Relaxed structures from a DFT study of Tl on Ge's site at the I3 (T2) stacking fault on (0001) in Ge (P63/mmc)

They can include metastable forms, forms that only their symmetry keeps from distorting, and reference structures, such as a clean host or a free molecule. Many lattices were held, and may come from another functional. Learned potentials proposed many of the starting structures, and made any amorphous part.

A periodic cell with the fault and a point defect at one site (191 Ge and 1 Tl atoms, charge -1), relaxed in r2SCAN:
192
Lattice="11.9986 -6.9274 0 0 13.8548 0 0 0 26.3789" pbc="T T T"
Ge 6.002 -3.466 0.023
Ge 10.005 -3.466 0.024
Ge 4.031 -0.017 0.005
Ge 8.004 0 0.023
Ge 2.001 3.5 0.006
Ge 5.995 3.461 0.024
Ge 9.997 3.461 0.023
Ge -0.001 6.932 0.023
Ge 4.002 6.932 0.023
Ge 7.996 6.928 0.023
Ge 11.968 6.91 0.005
Ge 2 10.398 0.024
Ge 10.016 -3.474 2.501
Ge 4.105 -0.059 2.451
Ge 8.034 -0.006 2.497
Ge 11.989 0.032 2.497
Ge 9.976 3.439 2.497
Ge 5.982 3.454 2.501
Ge 2.001 3.584 2.452
Ge 7.966 6.92 2.497
Ge 11.896 6.869 2.452
Ge 4.011 6.961 2.497
Ge 1.999 10.411 2.501
Ge 6.023 10.367 2.497
Ge 4.038 -2.328 3.309
Ge 8.011 -2.315 3.315
Ge 6.036 1.13 3.31
Tl 2.001 1.155 3.338
Ge 9.999 1.155 3.326
Ge 7.985 4.611 3.314
Ge 11.958 4.6 3.31
Ge 0.002 4.661 3.31
Ge 3.996 4.663 3.31
Ge 2 8.096 3.315
Ge 5.999 8.082 3.325
Ge 9.962 8.057 3.31
Ge 4.001 -2.296 5.788
Ge 8.001 -2.31 5.791
Ge 5.989 1.147 5.789
Ge 9.998 1.155 5.796
Ge 0.011 4.614 5.789
Ge 3.987 4.614 5.789
Ge 7.996 4.617 5.79
Ge 11.996 4.631 5.789
Ge 1.999 8.085 5.791
Ge 5.999 8.082 5.796
Ge 10.008 8.074 5.789
Ge 1.999 1.155 5.928
Ge 5.996 -3.46 6.622
Ge 10.004 -3.466 6.616
Ge 7.995 0.002 6.622
Ge 5.995 3.462 6.615
Ge 10.003 3.468 6.622
Ge 0.001 6.923 6.622
Ge 3.999 6.924 6.622
Ge 8.004 6.93 6.622
Ge 2 10.398 6.616
Ge 4.003 -0.001 6.673
Ge 2 3.468 6.673
Ge 11.995 6.926 6.674
Ge 6 -3.463 9.098
Ge 10.002 -3.465 9.095
Ge 4.019 -0.011 9.133
Ge 8 -0.001 9.099
Ge 2 3.487 9.133
Ge 5.996 3.462 9.094
Ge 9.998 3.464 9.098
Ge 0 6.929 9.098
Ge 3.999 6.929 9.099
Ge 7.998 6.927 9.098
Ge 11.98 6.917 9.133
Ge 2 10.396 9.095
Ge 8.001 -2.311 9.925
Ge 11.99 -2.303 9.942
Ge 1.999 1.155 9.924
Ge 6.007 1.158 9.942
Ge 9.998 1.155 9.925
Ge 4.006 4.624 9.942
Ge 7.995 4.617 9.925
Ge 11.996 4.609 9.942
Ge 1.999 8.085 9.925
Ge 5.998 8.082 9.925
Ge 9.989 8.085 9.942
Ge 4 11.536 9.942
Ge 9.994 -5.767 12.39
Ge 8 -2.308 12.379
Ge 11.993 -2.306 12.39
Ge 2 1.155 12.376
Ge 6.006 1.16 12.39
Ge 10 1.155 12.38
Ge 4.007 4.621 12.39
Ge 8 4.619 12.379
Ge 2.001 8.083 12.379
Ge 6 8.083 12.379
Ge 0.002 11.539 12.39
Ge 3.999 11.539 12.39
Ge 7.995 -4.615 13.215
Ge 2 -1.153 13.211
Ge 5.999 -1.154 13.207
Ge 9.994 -1.152 13.215
Ge 0.001 2.309 13.211
Ge 3.999 2.309 13.211
Ge 8.003 2.312 13.215
Ge 2 5.773 13.207
Ge 6.004 5.776 13.214
Ge 9.999 5.773 13.207
Ge 0 9.232 13.215
Ge 4 9.232 13.215
Ge 7.998 -4.617 15.689
Ge 2 -1.154 15.687
Ge 5.999 -1.154 15.683
Ge 9.997 -1.153 15.689
Ge 0 2.309 15.687
Ge 3.999 2.309 15.687
Ge 8.001 2.31 15.689
Ge 2 5.773 15.683
Ge 6.001 5.774 15.689
Ge 9.999 5.773 15.683
Ge 0 9.235 15.689
Ge 3.999 9.235 15.689
Ge 10 -5.773 16.514
Ge 4.001 -2.308 16.514
Ge 7.998 -2.307 16.513
Ge 2 1.155 16.517
Ge 6 1.155 16.514
Ge 10 1.155 16.516
Ge 0.001 4.62 16.514
Ge 4 4.619 16.514
Ge 8.001 4.62 16.513
Ge 2 8.081 16.513
Ge 6 8.083 16.516
Ge 0 11.547 16.514
Ge 4 -2.308 18.966
Ge 7.997 -2.309 18.962
Ge 1.999 1.154 18.968
Ge 5.997 1.153 18.966
Ge 9.998 1.154 18.965
Ge 0.001 4.618 18.966
Ge 3.997 4.618 18.966
Ge 7.999 4.619 18.962
Ge 11.997 4.62 18.966
Ge 1.999 8.081 18.962
Ge 5.998 8.082 18.965
Ge 9.999 8.08 18.966
Ge 6.001 -3.464 19.791
Ge 9.998 -3.463 19.787
Ge 0.001 0.001 19.801
Ge 3.998 0.001 19.8
Ge 8 -0.001 19.791
Ge 2 3.462 19.8
Ge 6.001 3.465 19.787
Ge 9.997 3.464 19.791
Ge 0 6.929 19.792
Ge 3.999 6.929 19.791
Ge 7.998 6.927 19.791
Ge 2 10.39 19.787
Ge 6.003 -3.464 22.263
Ge 9.996 -3.461 22.257
Ge 0.003 0.002 22.276
Ge 3.997 0.002 22.276
Ge 8.002 -0.002 22.262
Ge 2 3.461 22.276
Ge 6.003 3.466 22.257
Ge 9.996 3.463 22.262
Ge 0.001 6.931 22.263
Ge 3.999 6.931 22.262
Ge 7.997 6.926 22.262
Ge 2 10.388 22.257
Ge 9.991 -5.769 23.088
Ge 7.999 -2.309 23.1
Ge 11.992 -2.305 23.089
Ge 1.999 1.155 23.13
Ge 6.006 1.158 23.088
Ge 9.998 1.155 23.096
Ge 4.006 4.623 23.088
Ge 7.998 4.618 23.1
Ge 1.999 8.083 23.1
Ge 5.999 8.082 23.096
Ge -0.001 11.538 23.089
Ge 3.999 11.538 23.089
Ge 8.002 -2.311 25.574
Ge 11.993 -2.302 25.555
Ge 1.999 1.155 25.612
Ge 6.008 1.156 25.554
Ge 9.998 1.155 25.567
Ge 4.004 4.626 25.554
Ge 7.995 4.616 25.574
Ge 11.995 4.61 25.554
Ge 1.999 8.086 25.574
Ge 5.999 8.082 25.567
Ge 9.989 8.083 25.554
Ge 4.003 11.538 25.555

A periodic cell with the fault and a point defect at one site (191 Ge and 1 Tl atoms, charge -1), relaxed in r2SCAN:
192
Lattice="11.9986 -6.9274 0 0 13.8548 0 0 0 26.3789" pbc="T T T"
Ge 5.987 -3.456 0.012
Ge 9.961 -3.445 0.007
Tl 0.001 0 0.036
Ge 4.037 0.026 0.007
Ge 8 0 0.023
Ge 10.002 3.42 0.007
Ge 2.04 3.483 0.007
Ge 6.013 3.472 0.012
Ge 0 6.914 0.012
Ge 4 6.928 0.023
Ge 7.963 6.953 0.007
Ge 1.997 10.349 0.007
Ge 5.997 -3.462 2.488
Ge 9.998 -3.476 2.486
Ge 3.99 0.009 2.486
Ge 7.999 0.001 2.494
Ge 2.002 3.452 2.486
Ge 6.002 3.466 2.488
Ge 10.011 3.469 2.486
Ge 0 6.925 2.488
Ge 4 6.928 2.494
Ge 8.009 6.936 2.486
Ge 1.989 10.397 2.485
Ge 0 0.001 2.625
Ge 3.994 -2.306 3.313
Ge 8.002 -2.312 3.319
Ge 5.994 1.153 3.319
Ge 9.999 1.16 3.319
Ge 0 4.612 3.313
Ge 3.995 4.615 3.319
Ge 8.004 4.621 3.313
Ge 1.998 8.087 3.319
Ge 6.003 8.08 3.319
Ge 9.995 -5.771 3.37
Ge 2.003 1.156 3.37
Ge 0 11.542 3.37
Ge 9.979 -5.761 5.827
Ge 3.995 -2.306 5.79
Ge 7.997 -2.309 5.793
Ge 2.019 1.166 5.827
Ge 6 1.156 5.793
Ge 9.999 1.154 5.793
Ge -0.001 4.614 5.79
Ge 4 4.619 5.793
Ge 8.002 4.621 5.79
Ge 1.999 8.081 5.793
Ge 5.998 8.083 5.793
Ge 0 11.524 5.827
Ge 5.997 -3.461 6.623
Ge 9.997 -3.453 6.642
Ge 0.001 0.001 6.622
Ge 4.009 -0.002 6.642
Ge 7.999 0.001 6.624
Ge 2.002 3.474 6.642
Ge 6.002 3.467 6.623
Ge 9.992 3.459 6.642
Ge 0 6.925 6.623
Ge 4 6.928 6.624
Ge 7.99 6.925 6.642
Ge 2.007 10.386 6.642
Ge 5.998 -3.462 9.098
Ge 9.998 -3.457 9.111
Ge 0 0.001 9.096
Ge 4.004 -0.002 9.111
Ge 7.999 0.001 9.099
Ge 1.999 3.47 9.111
Ge 5.999 3.465 9.098
Ge 9.994 3.462 9.111
Ge 0 6.927 9.098
Ge 3.999 6.928 9.099
Ge 7.994 6.925 9.111
Ge 2.004 10.389 9.111
Ge 9.998 -5.772 9.928
Ge 4.001 -2.31 9.937
Ge 7.995 -2.307 9.931
Ge 11.997 -2.306 9.937
Ge 1.998 1.155 9.929
Ge 6.001 1.157 9.931
Ge 9.998 1.152 9.931
Ge 4.001 4.62 9.931
Ge 7.995 4.617 9.937
Ge 1.998 8.079 9.931
Ge 5.996 8.084 9.931
Ge -0.001 11.546 9.929
Ge 9.999 -5.771 12.38
Ge 4.001 -2.308 12.386
Ge 7.997 -2.307 12.382
Ge 2 1.156 12.38
Ge 6.001 1.158 12.382
Ge 10 1.154 12.382
Ge 0 4.621 12.386
Ge 4.002 4.62 12.382
Ge 7.999 4.619 12.386
Ge 1.999 8.082 12.382
Ge 5.999 8.085 12.382
Ge 0 11.547 12.38
Ge 7.999 -4.617 13.21
Ge 1.999 -1.153 13.211
Ge 5.999 -1.152 13.21
Ge 9.997 -1.154 13.21
Ge 0 2.309 13.211
Ge 3.999 2.31 13.21
Ge 8 2.309 13.21
Ge 2.001 5.773 13.21
Ge 5.999 5.776 13.21
Ge 9.999 5.774 13.211
Ge 0 9.238 13.21
Ge 3.998 9.237 13.21
Ge 8.001 -4.618 15.687
Ge 1.998 -1.153 15.687
Ge 5.999 -1.152 15.683
Ge 9.997 -1.155 15.683
Ge 0 2.309 15.688
Ge 3.997 2.309 15.687
Ge 8 2.309 15.683
Ge 2.001 5.773 15.683
Ge 5.999 5.776 15.683
Ge 10 5.774 15.687
Ge 0 9.239 15.687
Ge 3.998 9.237 15.683
Ge 10.001 -5.772 16.521
Ge 4.001 -2.308 16.508
Ge 7.997 -2.307 16.511
Ge 1.999 1.155 16.521
Ge 6.001 1.158 16.511
Ge 10 1.154 16.511
Ge 0 4.621 16.508
Ge 4.002 4.62 16.511
Ge 7.998 4.619 16.508
Ge 1.999 8.081 16.511
Ge 5.998 8.085 16.511
Ge 0 11.549 16.521
Ge 10.001 -5.775 18.975
Ge 4.001 -2.311 18.957
Ge 7.995 -2.308 18.961
Ge 1.996 1.153 18.975
Ge 6.001 1.157 18.961
Ge 9.998 1.151 18.961
Ge -0.001 4.622 18.957
Ge 4.002 4.62 18.961
Ge 7.995 4.617 18.957
Ge 1.998 8.078 18.961
Ge 5.995 8.084 18.961
Ge -0.001 11.549 18.975
Ge 5.999 -3.463 19.795
Ge 9.998 -3.456 19.783
Ge 0 0 19.825
Ge 4.007 -0.003 19.783
Ge 7.999 0 19.791
Ge 2 3.472 19.783
Ge 5.999 3.465 19.795
Ge 9.992 3.46 19.783
Ge -0.001 6.927 19.796
Ge 3.999 6.928 19.791
Ge 7.992 6.925 19.783
Ge 2.006 10.387 19.783
Ge 5.996 -3.461 22.271
Ge 9.996 -3.455 22.251
Ge 0.001 0 22.309
Ge 4.009 -0.001 22.251
Ge 7.999 0 22.264
Ge 2.004 3.472 22.251
Ge 6.003 3.466 22.271
Ge 9.994 3.457 22.251
Ge 0 6.924 22.271
Ge 4 6.928 22.264
Ge 7.991 6.927 22.251
Ge 2.006 10.384 22.251
Ge 9.968 -5.756 23.082
Ge 3.994 -2.306 23.1
Ge 7.996 -2.306 23.099
Ge 2.03 1.172 23.082
Ge 6.003 1.155 23.1
Ge 9.996 1.151 23.099
Ge -0.001 4.612 23.1
Ge 4.001 4.622 23.1
Ge 8.004 4.621 23.1
Ge 2 8.078 23.1
Ge 5.995 8.082 23.099
Ge 0 11.51 23.081
Ge 9.896 -5.714 25.529
Ge 2.103 1.214 25.528
Ge -0.001 11.426 25.528
Ge 3.982 -2.299 25.577
Ge 7.976 -2.285 25.574
Ge 9.987 1.121 25.574
Ge 6.033 1.162 25.574
Ge 0 4.598 25.577
Ge 4.022 4.644 25.574
Ge 8.016 4.628 25.577
Ge 2.009 8.05 25.574
Ge 5.965 8.089 25.573
